Relaxed structures: Cmcm YGe3(001) on Fm-3m Ag(100)

1 cell of YGe3(001) on 5 of Ag(100), with [100] along [001]; the film is strained by +2.1% and −3.0% in the plane and +0.4% along its normal. The learned potential PET-MAD placed the film on the substrate, for up to three pairs of terminations. DFT then relaxed up to 6 Å on each side of the interface, with the rest of the substrate held and the rest of the film rigid, and the same atoms of each slab alone.

The interface (30 Ag, 18 Ge and 6 Y atoms), relaxed in r2SCAN+rVV10:
54
Lattice="2.8869 2.8869 0 -8.6606 5.7737 0 0 0 35.84" pbc="T T F"
Ag -1.446 1.445 6.81
Ag 1.441 1.445 6.81
Ag -4.333 4.332 6.81
Ag -1.446 4.332 6.81
Ag -4.333 7.219 6.81
Ag -2.889 2.887 8.818
Ag -0.002 2.887 8.818
Ag 2.885 2.887 8.818
Ag -5.776 5.774 8.818
Ag -2.889 5.774 8.818
Ag -1.443 1.445 10.863
Ag 1.444 1.445 10.863
Ag -4.33 4.332 10.863
Ag -1.443 4.332 10.863
Ag -4.33 7.219 10.863
Ag 0.038 2.847 12.914
Ag -2.867 2.864 12.883
Ag -5.796 5.794 12.893
Ag -2.9 5.785 12.89
Ag -5.766 8.654 12.931
Ag -4.362 4.361 14.845
Ag -1.41 4.291 14.853
Ag -1.391 1.389 14.964
Ag -7.168 7.164 15.039
Ag -4.356 7.24 14.981
Ag -2.858 5.738 16.759
Ag -2.939 2.936 16.892
Ag -0.021 2.901 16.932
Ag -5.675 8.568 17.167
Ag -5.662 5.657 17.274
Ge 1.36 1.538 18.905
Ge -1.686 4.598 19.149
Ge -3.442 6.336 19.15
Y -1.637 1.645 19.245
Ge -5.017 5.025 20.788
Y -5.087 7.98 20.937
Ge -3.288 3.297 20.997
Ge 0.434 2.469 21.105
Ge -1.791 4.693 22.932
Y -1.675 1.687 23.034
Ge -3.518 6.414 23.05
Ge -7.104 7.119 23.003
Ge -5.001 5.005 24.752
Ge 0.393 2.502 24.948
Ge -3.256 3.292 24.891
Y -5.085 7.979 24.975
Ge -1.789 4.677 26.835
Ge 1.443 1.453 26.939
Y -1.693 1.696 26.999
Ge -3.516 6.414 27.074
Ge -3.418 3.427 28.565
Ge -5.102 5.109 28.796
Y -5.172 8.067 28.916
Ge 0.521 2.37 29.044

The strained slab of Cmcm YGe3(001) alone (18 Ge and 6 Y atoms), relaxed in r2SCAN+rVV10:
24
Lattice="2.8869 2.8869 0 -8.6606 5.7737 0 0 0 24" pbc="T T F"
Y -1.545 1.548 7.034
Ge 1.39 1.489 6.982
Ge -1.633 4.516 7.221
Ge -3.317 6.231 7.296
Ge -3.254 3.237 8.918
Ge -4.976 4.996 8.905
Y -5.049 7.938 8.98
Ge 0.456 2.454 9.061
Y -1.649 1.659 11.018
Ge -3.475 6.365 11.049
Ge -7.103 7.106 11.008
Ge -1.759 4.648 11.136
Ge -4.975 4.975 12.765
Ge -3.23 3.262 12.905
Ge 0.419 2.472 12.962
Y -5.059 7.949 12.988
Ge -1.763 4.647 14.849
Y -1.667 1.666 15.013
Ge -7.191 7.197 14.952
Ge -3.49 6.384 15.087
Ge -3.392 3.397 16.578
Ge -5.076 5.079 16.809
Y -5.146 8.037 16.93
Ge 0.547 2.34 17.057
